Relaxed structures from a DFT study of the perfect screw dislocation in Si (Fd-3m)

They can include metastable forms and reference structures, such as a clean host or a free molecule. Learned potentials proposed many of the starting structures, and made any amorphous part.

A clean dipole's atoms and cell (Si576), relaxed in r2SCAN:
576
Lattice="20.3705 -18.866 2.0542 19.8442 18.866 -1.8943 0 0 15.3992" pbc="T T T"
Si 28.91 9.826 -0.874
Si 26.675 9.087 -0.664
Si 13.293 6.612 -0.574
Si 13.299 8.968 -0.628
Si 24.44 5.978 -0.497
Si 15.518 9.779 -0.494
Si 22.211 9.855 -0.479
Si 15.515 12.138 -0.457
Si 24.427 13.019 -0.512
Si 17.778 5.883 -0.409
Si 19.996 6.693 -0.402
Si 19.989 9.05 -0.437
Si 22.203 12.214 -0.426
Si 17.734 12.944 -0.387
Si 17.803 3.529 -0.278
Si 17.715 15.3 -0.265
Si 19.924 16.117 -0.245
Si 19.855 18.47 -0.008
Si 5.602 0.447 0.101
Si 39.086 0.393 0.176
Si 28.758 0.54 0.342
Si 13.513 -2.811 0.403
Si 5.492 2.792 0.37
Si 34.545 3.475 0.52
Si 26.554 -2.532 0.637
Si 32.323 2.657 0.629
Si 7.725 3.513 0.631
Si 11.328 -3.699 0.686
Si 7.721 5.887 0.725
Si 11.322 -6.018 0.771
Si 30.04 6.682 0.939
Si 9.947 8.997 1.025
Si 30.043 9.041 1.006
Si 29.158 -8.978 1.145
Si 9.069 -6.681 1.088
Si 9.941 6.639 1.088
Si 29.146 -6.58 1.151
Si 27.787 6.02 1.243
Si 27.774 3.702 1.314
Si 12.178 9.759 1.255
Si 25.563 9.86 1.309
Si 31.391 -5.894 1.41
Si 6.774 -2.661 1.41
Si 12.216 2.678 1.39
Si 14.424 5.846 1.397
Si 16.64 9.009 1.447
Si 23.332 9.08 1.434
Si 25.559 12.225 1.367
Si 4.555 -3.482 1.526
Si 31.306 -3.528 1.538
Si 25.54 2.927 1.53
Si 14.437 3.488 1.537
Si 21.117 5.919 1.533
Si 16.646 6.652 1.491
Si 23.337 6.724 1.461
Si 18.861 9.816 1.488
Si 18.851 12.172 1.532
Si 14.4 12.921 1.459
Si 21.069 12.979 1.521
Si 10.295 -0.547 1.639
Si 18.926 2.746 1.682
Si 21.136 3.563 1.656
Si 21.039 15.334 1.655
Si 33.56 -2.794 1.75
Si 25.42 0.617 1.778
Si 23.304 -0.344 1.913
Si 2.2 0.422 1.918
Si 12.414 0.354 1.924
Si 18.99 0.395 1.942
Si 16.786 -0.426 1.998
Si 33.483 -0.445 1.979
Si 6.684 -0.333 2.05
Si 35.716 0.365 2.073
Si 21.156 -3.538 2.209
Si 16.834 -2.78 2.231
Si 23.314 -2.71 2.183
Si 19.183 -16.119 2.299
Si 21.396 -15.303 2.328
Si 14.626 -3.587 2.339
Si 4.363 3.578 2.293
Si 21.377 -12.946 2.446
Si 19.096 -6.703 2.412
Si 21.307 -5.886 2.427
Si 35.678 2.712 2.401
Si 14.677 -13.026 2.549
Si 16.902 -12.222 2.469
Si 23.597 -12.141 2.535
Si 16.892 -9.863 2.506
Si 19.113 -9.058 2.473
Si 14.647 -5.942 2.482
Si 23.601 -9.78 2.557
Si 10.164 -2.77 2.553
Si 12.434 -9.088 2.689
Si 25.827 -8.973 2.717
Si 12.432 -6.739 2.686
Si 25.85 -6.612 2.657
Si 8.823 2.872 2.682
Si 31.18 3.488 2.665
Si 31.176 5.854 2.793
Si 28.834 0.55 2.862
Si 8.717 0.566 2.96
Si 28.912 9.837 2.984
Si 7.948 -5.864 3.079
Si 28.09 -5.898 3.15
Si 26.607 -2.509 3.086
Si 28.933 2.858 3.15
Si 11.074 5.843 3.091
Si 7.955 -3.493 3.19
Si 11.072 3.48 3.222
Si 26.683 6.725 3.229
Si 13.295 8.993 3.229
Si 26.68 9.083 3.216
Si 32.557 -6.755 3.319
Si 13.298 6.632 3.283
Si 24.421 13.009 3.329
Si 17.769 5.878 3.44
Si 24.453 5.957 3.392
Si 19.989 6.688 3.449
Si 19.983 9.045 3.413
Si 15.519 9.786 3.358
Si 22.205 9.851 3.373
Si 15.516 12.144 3.396
Si 22.198 12.208 3.423
Si 3.403 -2.714 3.506
Si 26.698 -0.218 3.541
Si 15.575 2.703 3.521
Si 24.467 3.607 3.506
Si 17.732 12.952 3.466
Si 34.765 -3.586 3.631
Si 30.415 -2.817 3.63
Si 22.257 2.787 3.601
Si 17.791 3.521 3.57
Si 17.707 15.309 3.593
Si 19.917 16.121 3.613
Si 36.973 -2.778 3.724
Si 3.246 -0.372 3.834
Si 20.107 -0.392 3.895
Si 36.904 -0.423 3.945
Si 5.412 0.44 3.918
Si 15.613 0.36 3.873
Si 22.296 0.435 3.852
Si 19.836 18.473 3.867
Si 24.616 -3.462 4.025
Si 13.388 -0.457 3.974
Si 32.509 0.359 4.024
Si 39.112 0.392 3.998
Si 28.302 -3.701 4.091
Si 20.151 -2.744 4.148
Si 22.523 -16.093 4.229
Si 17.947 -3.565 4.182
Si 5.477 2.799 4.221
Si 18.054 -15.344 4.253
Si 17.987 -5.92 4.328
Si 13.498 -2.801 4.256
Si 30.387 -0.544 4.314
Si 18.032 -12.985 4.376
Si 20.254 -12.175 4.376
Si 20.249 -9.815 4.402
Si 15.777 -9.082 4.444
Si 15.77 -6.725 4.399
Si 22.465 -6.641 4.384
Si 34.546 3.496 4.384
Si 24.717 -12.935 4.464
Si 13.561 -12.241 4.516
Si 22.473 -9.005 4.455
Si 24.688 -5.812 4.479
Si 11.267 -3.525 4.502
Si 32.322 2.69 4.512
Si 7.663 3.684 4.52
Si 13.558 -9.887 4.571
Si 11.28 -5.899 4.608
Si 7.68 6.001 4.596
Si 26.942 -12.162 4.655
Si 26.955 -9.81 4.666
Si 30.043 6.654 4.781
Si 9.064 -6.665 4.948
Si 9.969 8.961 4.926
Si 30.039 9.019 4.851
Si 29.217 -9.177 4.996
Si 29.253 -6.863 4.996
Si 9.944 6.62 4.965
Si 27.826 5.881 5.104
Si 12.189 9.75 5.147
Si 6.779 -2.692 5.231
Si 27.846 3.501 5.194
Si 14.421 5.834 5.249
Si 25.547 9.882 5.157
Si 25.544 12.236 5.22
Si 31.478 -6.057 5.255
Si 12.223 2.651 5.272
Si 16.643 6.648 5.343
Si 23.328 6.727 5.316
Si 16.639 9.008 5.299
Si 23.326 9.083 5.287
Si 18.861 9.817 5.338
Si 14.415 12.912 5.331
Si 31.641 -3.733 5.388
Si 4.557 -3.498 5.365
Si 25.623 2.747 5.396
Si 14.443 3.472 5.392
Si 21.111 5.919 5.383
Si 18.855 12.175 5.383
Si 21.074 12.985 5.371
Si 8.697 0.533 5.482
Si 18.919 2.746 5.528
Si 21.131 3.562 5.504
Si 21.046 15.343 5.505
Si 33.761 -2.807 5.613
Si 25.732 0.378 5.633
Si 6.575 -0.367 5.756
Si 16.788 -0.43 5.801
Si 23.488 -0.365 5.766
Si 2.199 0.422 5.816
Si 18.977 0.393 5.768
Si 33.7 -0.443 5.855
Si 12.307 0.326 5.918
Si 35.863 0.374 5.929
Si 23.621 -2.707 6.03
Si 19.192 -16.122 6.142
Si 21.37 -3.523 6.061
Si 16.828 -2.78 6.078
Si 4.36 3.579 6.149
Si 21.405 -15.313 6.172
Si 14.62 -3.592 6.187
Si 35.706 2.715 6.244
Si 21.382 -12.955 6.293
Si 16.909 -12.208 6.321
Si 19.127 -9.044 6.323
Si 19.118 -6.686 6.263
Si 14.645 -5.947 6.324
Si 21.341 -5.876 6.278
Si 14.686 -13.012 6.41
Si 23.602 -12.154 6.381
Si 16.903 -9.85 6.358
Si 23.597 -9.796 6.398
Si 8.829 2.755 6.392
Si 12.426 -9.09 6.512
Si 25.825 -9.015 6.549
Si 12.422 -6.732 6.489
Si 25.838 -6.649 6.472
Si 28.299 -3.76 6.54
Si 10.169 -2.881 6.544
Si 31.154 3.481 6.548
Si 31.159 5.853 6.653
Si 28.116 -6.058 6.841
Si 10.271 -0.575 6.817
Si 30.405 -0.621 6.835
Si 28.908 9.819 6.826
Si 7.929 -5.86 6.937
Si 11.059 5.826 6.957
Si 26.676 6.724 7.025
Si 26.673 9.076 7.034
Si 7.921 -3.493 7.068
Si 11.04 3.464 7.058
Si 13.295 6.601 7.137
Si 13.306 8.955 7.089
Si 32.573 -6.763 7.23
Si 30.419 -2.937 7.185
Si 28.944 2.744 7.152
Si 24.464 5.912 7.21
Si 15.522 9.774 7.217
Si 22.206 9.862 7.224
Si 24.424 13.022 7.189
Si 24.486 3.545 7.318
Si 17.774 5.886 7.292
Si 19.993 6.695 7.3
Si 19.985 9.052 7.265
Si 15.524 12.132 7.259
Si 22.199 12.219 7.277
Si 17.738 12.944 7.322
Si 3.42 -2.714 7.35
Si 15.589 2.712 7.378
Si 22.263 2.766 7.433
Si 17.8 3.531 7.422
Si 34.811 -3.6 7.538
Si 17.728 15.3 7.464
Si 19.931 16.12 7.471
Si 36.998 -2.777 7.615
Si 3.374 -0.368 7.694
Si 20.102 -0.4 7.713
Si 26.718 -0.419 7.698
Si 32.429 0.314 7.727
Si 15.739 0.369 7.711
Si 22.312 0.411 7.652
Si 19.856 18.474 7.696
Si 13.574 -0.448 7.791
Si 36.908 -0.424 7.847
Si 5.599 0.448 7.801
Si 39.096 0.397 7.874
Si 17.984 -3.561 8.004
Si 20.212 -2.752 7.956
Si 22.518 -16.09 8.09
Si 18.071 -15.334 8.098
Si 24.709 -3.512 8.066
Si 13.503 -2.808 8.104
Si 28.808 0.522 8.085
Si 5.489 2.793 8.071
Si 18.041 -12.98 8.223
Si 20.26 -12.175 8.222
Si 15.767 -6.722 8.247
Si 22.47 -6.659 8.231
Si 17.988 -5.917 8.173
Si 26.953 -2.752 8.184
Si 34.552 3.475 8.222
Si 24.719 -12.93 8.324
Si 20.252 -9.819 8.25
Si 15.775 -9.08 8.293
Si 22.475 -9.016 8.303
Si 24.696 -5.863 8.337
Si 32.332 2.649 8.335
Si 7.722 3.514 8.334
Si 13.548 -12.231 8.37
Si 13.545 -9.865 8.419
Si 11.321 -3.701 8.386
Si 7.716 5.889 8.431
Si 26.942 -9.784 8.542
Si 11.319 -6.02 8.471
Si 26.934 -12.134 8.553
Si 30.037 6.672 8.638
Si 30.04 9.033 8.705
Si 29.196 -9.11 8.845
Si 29.219 -6.768 8.826
Si 9.067 -6.686 8.788
Si 9.936 6.636 8.82
Si 9.941 8.995 8.771
Si 27.784 6 8.94
Si 27.777 3.677 9.012
Si 12.176 9.751 8.968
Si 25.563 9.856 9.003
Si 31.422 -5.939 9.105
Si 6.768 -2.659 9.111
Si 12.213 2.68 9.102
Si 14.423 5.845 9.107
Si 23.343 6.709 9.142
Si 23.335 9.07 9.123
Si 25.558 12.222 9.064
Si 31.447 -3.564 9.226
Si 4.549 -3.48 9.228
Si 14.435 3.488 9.241
Si 21.12 5.91 9.225
Si 16.644 6.652 9.195
Si 16.64 9.009 9.157
Si 18.859 9.818 9.192
Si 18.851 12.174 9.241
Si 14.393 12.916 9.171
Si 21.067 12.985 9.225
Si 10.291 -0.546 9.338
Si 25.594 2.769 9.256
Si 21.141 3.552 9.343
Si 33.657 -2.808 9.445
Si 18.928 2.74 9.373
Si 21.04 15.339 9.368
Si 25.532 0.396 9.536
Si 23.355 -0.383 9.635
Si 2.201 0.426 9.62
Si 12.409 0.356 9.627
Si 18.995 0.388 9.628
Si 33.513 -0.459 9.677
Si 16.789 -0.429 9.689
Si 6.681 -0.331 9.751
Si 35.734 0.364 9.773
Si 21.317 -3.538 9.929
Si 16.843 -2.784 9.907
Si 23.539 -2.726 9.935
Si 19.188 -16.117 9.998
Si 21.399 -15.302 10.027
Si 14.63 -3.59 10.024
Si 4.365 3.586 9.994
Si 21.377 -12.946 10.146
Si 19.113 -6.697 10.109
Si 21.334 -5.891 10.124
Si 35.684 2.711 10.102
Si 14.682 -13.026 10.249
Si 16.906 -12.219 10.168
Si 23.596 -12.144 10.233
Si 16.899 -9.86 10.205
Si 19.122 -9.054 10.171
Si 14.647 -5.944 10.178
Si 10.156 -2.77 10.25
Si 23.595 -9.785 10.253
Si 25.822 -6.624 10.333
Si 12.432 -9.092 10.387
Si 25.815 -8.98 10.413
Si 12.431 -6.742 10.384
Si 28.074 -3.503 10.394
Si 8.822 2.875 10.384
Si 31.176 3.482 10.368
Si 31.173 5.85 10.493
Si 28.058 -5.869 10.614
Si 28.817 0.552 10.608
Si 8.715 0.568 10.66
Si 28.911 9.835 10.68
Si 7.946 -5.865 10.776
Si 11.067 5.855 10.813
Si 7.95 -3.494 10.888
Si 28.923 2.864 10.863
Si 11.068 3.486 10.936
Si 26.68 6.722 10.919
Si 13.289 8.998 10.942
Si 26.679 9.08 10.909
Si 32.552 -6.764 11.033
Si 13.296 6.636 10.991
Si 24.424 13.009 11.026
Si 30.272 -2.795 11.118
Si 17.772 5.875 11.136
Si 24.454 5.94 11.064
Si 19.991 6.686 11.14
Si 19.987 9.043 11.109
Si 15.515 9.788 11.066
Si 22.207 9.851 11.06
Si 15.505 12.146 11.108
Si 22.201 12.208 11.117
Si 3.405 -2.71 11.213
Si 15.575 2.7 11.217
Si 24.466 3.585 11.164
Si 17.724 12.953 11.173
Si 22.253 2.777 11.288
Si 17.791 3.518 11.261
Si 17.692 15.31 11.312
Si 19.907 16.122 11.324
Si 34.748 -3.594 11.372
Si 36.958 -2.781 11.451
Si 3.247 -0.368 11.537
Si 26.765 -0.347 11.452
Si 22.288 0.426 11.537
Si 20.1 -0.397 11.581
Si 5.413 0.446 11.62
Si 15.61 0.357 11.564
Si 19.835 18.474 11.572
Si 13.386 -0.461 11.669
Si 36.903 -0.425 11.654
Si 32.518 0.352 11.709
Si 39.111 0.392 11.703
Si 17.945 -3.571 11.849
Si 20.148 -2.752 11.8
Si 22.525 -16.089 11.93
Si 13.494 -2.805 11.941
Si 5.479 2.807 11.923
Si 18.058 -15.344 11.953
Si 17.99 -5.924 12.021
Si 24.649 -3.483 11.959
Si 30.395 -0.557 11.968
Si 18.033 -12.986 12.076
Si 20.254 -12.178 12.077
Si 20.246 -9.82 12.104
Si 15.777 -9.085 12.142
Si 15.771 -6.728 12.094
Si 22.461 -6.654 12.087
Si 34.542 3.491 12.082
Si 24.718 -12.925 12.166
Si 13.559 -12.244 12.216
Si 22.469 -9.013 12.159
Si 24.683 -5.842 12.202
Si 11.263 -3.526 12.194
Si 26.865 -2.658 12.181
Si 32.318 2.683 12.208
Si 7.665 3.695 12.22
Si 13.557 -9.89 12.27
Si 11.279 -5.901 12.305
Si 7.678 6.016 12.294
Si 26.941 -12.143 12.357
Si 26.94 -9.786 12.367
Si 30.039 6.659 12.479
Si 30.037 9.023 12.549
Si 9.063 -6.667 12.645
Si 29.16 -6.656 12.641
Si 9.92 9.069 12.611
Si 29.163 -9.025 12.671
Si 9.922 6.696 12.656
Si 27.82 5.898 12.803
Si 12.163 9.788 12.839
Si 31.424 -6.021 12.932
Si 6.784 -2.691 12.931
Si 27.822 3.524 12.895
Si 14.426 5.833 12.948
Si 25.549 9.882 12.852
Si 25.547 12.236 12.917
Si 31.395 -3.703 13.029
Si 12.228 2.644 12.97
Si 16.648 6.645 13.04
Si 23.323 6.735 12.987
Si 16.643 9.005 12.997
Si 23.326 9.087 12.971
Si 18.865 9.814 13.035
Si 14.378 12.928 13.027
Si 4.564 -3.498 13.065
Si 25.575 2.83 13.099
Si 14.447 3.47 13.091
Si 21.109 5.921 13.074
Si 18.857 12.172 13.08
Si 21.078 12.982 13.068
Si 8.7 0.536 13.181
Si 18.912 2.747 13.218
Si 21.122 3.566 13.188
Si 21.054 15.34 13.202
Si 33.594 -2.811 13.286
Si 25.648 0.496 13.344
Si 6.579 -0.365 13.454
Si 16.776 -0.431 13.491
Si 23.434 -0.352 13.471
Si 2.199 0.423 13.519
Si 18.961 0.394 13.451
Si 33.675 -0.448 13.556
Si 12.312 0.321 13.618
Si 35.846 0.364 13.631
Si 16.81 -2.783 13.747
Si 19.192 -16.123 13.844
Si 21.23 -3.533 13.763
Si 23.417 -2.704 13.756
Si 21.405 -15.312 13.874
Si 14.608 -3.596 13.87
Si 35.697 2.707 13.943
Si 4.362 3.586 13.85
Si 21.381 -12.954 13.995
Si 16.905 -12.214 14.021
Si 19.119 -9.051 14.024
Si 19.107 -6.696 13.965
Si 14.643 -5.95 14.019
Si 21.326 -5.884 13.98
Si 14.682 -13.017 14.109
Si 23.601 -12.149 14.085
Si 16.897 -9.856 14.058
Si 23.591 -9.791 14.107
Si 8.832 2.76 14.087
Si 12.424 -9.09 14.209
Si 12.421 -6.733 14.185
Si 25.806 -6.641 14.189
Si 10.176 -2.881 14.243
Si 31.142 3.486 14.241
Si 25.818 -9.005 14.263
Si 31.154 5.857 14.35
Si 27.955 -3.459 14.391
Si 28.012 -5.83 14.504
Si 10.274 -0.575 14.516
Si 30.37 -0.58 14.491
Si 7.932 -5.859 14.635
Si 11.057 5.841 14.627
Si 11.041 3.475 14.741
Si 26.672 6.739 14.727
Si 7.927 -3.493 14.766
Si 28.923 2.766 14.844
Si 32.525 -6.722 14.92
Si 30.223 -2.872 14.873
Si 3.426 -2.715 15.048
Si 24.432 3.64 14.999
Si 15.594 2.708 15.077
Si 22.234 2.794 15.129
Si 34.702 -3.583 15.219
Si 36.926 -2.778 15.307
Si 22.257 0.441 15.342
Si 3.377 -0.369 15.393
Si 20.058 -0.388 15.407
Si 26.589 -0.258 15.385
Si 32.4 0.325 15.419
Si 15.743 0.366 15.411
Si 13.58 -0.453 15.49
Si 36.893 -0.425 15.549
Si 20.092 -2.743 15.643
Si 17.904 -3.565 15.697
Si 24.461 -3.494 15.731
Si 22.519 -16.087 15.791
Si 18.064 -15.34 15.798
Si 18.037 -12.985 15.924
Si 20.256 -12.178 15.923
Si 15.757 -6.727 15.946
Si 22.458 -6.656 15.944
Si 17.973 -5.92 15.872
Si 24.722 -12.922 16.026
Si 20.245 -9.822 15.953
Si 15.768 -9.084 15.993
Si 22.466 -9.014 16.01
Si 13.544 -12.232 16.068
Si 13.54 -9.867 16.118
Si 24.678 -5.838 16.056
Si 26.944 -9.769 16.243
Si 26.94 -12.123 16.254
